Relaxed crystal structures

CaZnGe (P63/mmc), relaxed in PBE:
{"group": "P6_3/mmc", "cell": {"a": 4.308, "c": 8.246}, "sites": [["Ca", "2a", 0, 0, 0], ["Zn", "2c", "1/3", "2/3", 0.25], ["Ge", "2d", "1/3", "2/3", 0.75]]}

LaZnGe (P63/mmc), relaxed in PBE:
{"group": "P6_3/mmc", "cell": {"a": 4.292, "c": 8.793}, "sites": [["La", "2a", 0, 0, 0], ["Zn", "2c", "1/3", "2/3", 0.25], ["Ge", "2d", "1/3", "2/3", 0.75]]}

LaAuZn (P63/mmc), relaxed in PBE:
{"group": "P6_3/mmc", "cell": {"a": 4.66, "c": 7.54}, "sites": [["La", "2a", 0, 0, 0], ["Zn", "2c", "1/3", "2/3", 0.25], ["Au", "2d", "1/3", "2/3", 0.75]]}

YAuZn (P63/mmc), relaxed in PBE:
{"group": "P6_3/mmc", "cell": {"a": 4.558, "c": 6.984}, "sites": [["Y", "2a", 0, 0, 0], ["Zn", "2c", "1/3", "2/3", 0.25], ["Au", "2d", "1/3", "2/3", 0.75]]}

LaZnSn (P63/mmc), relaxed in PBE:
{"group": "P6_3/mmc", "cell": {"a": 4.547, "c": 8.91}, "sites": [["La", "2a", 0, 0, 0], ["Zn", "2c", "1/3", "2/3", 0.25], ["Sn", "2d", "1/3", "2/3", 0.75]]}

LaZnAs (P63/mmc), relaxed in PBE:
{"group": "P6_3/mmc", "cell": {"a": 4.268, "c": 8.677}, "sites": [["La", "2a", 0, 0, 0], ["Zn", "2c", "1/3", "2/3", 0.25], ["As", "2d", "1/3", "2/3", 0.75]]}

ThZnGe (P63/mmc), relaxed in PBE:
{"group": "P6_3/mmc", "cell": {"a": 4.222, "c": 8.476}, "sites": [["Th", "2a", 0, 0, 0], ["Zn", "2c", "1/3", "2/3", 0.25], ["Ge", "2d", "1/3", "2/3", 0.75]]}

YbAuZn (P63/mmc), relaxed in PBE:
{"group": "P6_3/mmc", "cell": {"a": 4.541, "c": 7.223}, "sites": [["Yb", "2a", 0, 0, 0], ["Zn", "2c", "1/3", "2/3", 0.25], ["Au", "2d", "1/3", "2/3", 0.75]]}

AcAuZn (P63/mmc), relaxed in PBE:
{"group": "P6_3/mmc", "cell": {"a": 4.704, "c": 8.069}, "sites": [["Ac", "2a", 0, 0, 0], ["Zn", "2c", "1/3", "2/3", 0.25], ["Au", "2d", "1/3", "2/3", 0.75]]}

LaZnGe (P63/mmc), relaxed in PBE:
{"group": "P6_3/mmc", "cell": {"a": 4.355, "c": 17.09}, "sites": [["La", "2a", 0, 0, 0], ["La", "2b", 0, 0, 0.25], ["Zn", "4f", "1/3", "2/3", 0.1418], ["Ge", "4f", "1/3", "2/3", 0.6161]]}
